Relaxed point defects in YAlTi3Zn3O12 (R-3)

Each is one defect in a periodic cell, named by the atoms that it adds and removes. Nearby atoms may have rearranged, and its site needn't be the most stable one. Unless it was free, the lattice is the bulk crystal's, which may come from another functional.

One O vacancy (Al4O47Ti12Y4Zn12), relaxed in r2SCAN:
79
Lattice="5.2199 -3.0137 -8.5199 0 6.0275 -8.5199 0 0 25.5597" pbc="T T T"
Al 5.128 2.882 -13.763
O 4.271 1.717 -12.646
O 2.727 3.361 -11.129
O 3.656 1.017 -10.135
Ti 5.211 0.018 -9.52
O 3.681 3.242 -8.601
Zn 2.583 1.552 -8.519
O 4.344 -0.72 -7.951
O 0.578 4.65 -6.479
O 4.237 1.891 -6.292
Ti 2.705 1.516 -5.392
O 2.698 3.372 -4.73
O 4.613 -1.611 -4.178
O 3.68 1.043 -3.777
Ti 5.203 0.021 -3.216
Ti 2.605 4.517 -3.201
O 0.961 3.692 -2.57
Zn 2.506 1.564 -2.227
O 3.686 3.221 -2.215
Y 0.002 6.025 -2.085
O 1.519 -0.19 -2.042
O 4.274 -0.677 -1.636
Ti 2.62 -1.49 -1.08
O 1.55 1.995 -0.469
O 0.573 4.642 -0.101
O 4.344 1.803 0.041
O 2.434 -0.307 0.505
Ti 2.765 1.508 0.958
Al 5.207 -3.004 1.071
O 2.755 3.365 1.623
O 4.617 -1.561 2.219
Zn 2.591 -1.474 2.155
Zn 0.433 2.312 2.23
O 3.651 1.024 2.588
Ti 5.213 0.014 3.183
Ti 2.589 4.523 3.165
O 0.932 3.654 3.73
Y 5.208 -2.993 4.232
Zn 2.505 1.541 4.163
O 3.668 3.221 4.172
O 1.495 -0.213 4.333
O 4.265 -0.676 4.748
O 1.538 1.988 5.895
O 0.598 4.596 6.305
Zn 5.208 0.016 6.385
O 4.288 1.815 6.492
O 2.491 -0.327 6.878
Ti 2.604 1.513 7.425
O 2.712 3.365 8.047
O 0.947 1.23 8.442
Y 5.216 2.972 8.443
Zn 2.598 -1.493 8.516
Zn 0.118 3.045 8.462
O 4.632 -1.563 8.59
O 3.674 1.046 9
Ti 5.194 0.008 9.585
O 0.956 3.705 10.169
Zn 2.552 1.535 10.61
O 3.678 3.217 10.617
O 1.516 -0.184 10.728
O 4.261 -0.672 11.135
O 1.537 2.003 12.305
O 0.572 4.611 12.702
Zn 5.218 -0.06 12.841
Zn 2.592 4.514 12.767
O 2.449 -0.341 13.256
Al 5.203 -2.999 13.838
Ti 2.586 1.489 13.864
O 0.932 1.24 14.835
Zn 2.613 -1.503 14.904
O 4.618 -1.573 15.006
Al 0.019 0.029 15.959
O 0.95 3.711 16.555
O 1.56 -0.185 17.116
Ti 2.645 -1.469 18.109
O 1.521 1.998 18.694
Y 0.059 0.065 19.253
O 2.45 -0.329 19.661
O 0.928 1.224 21.238
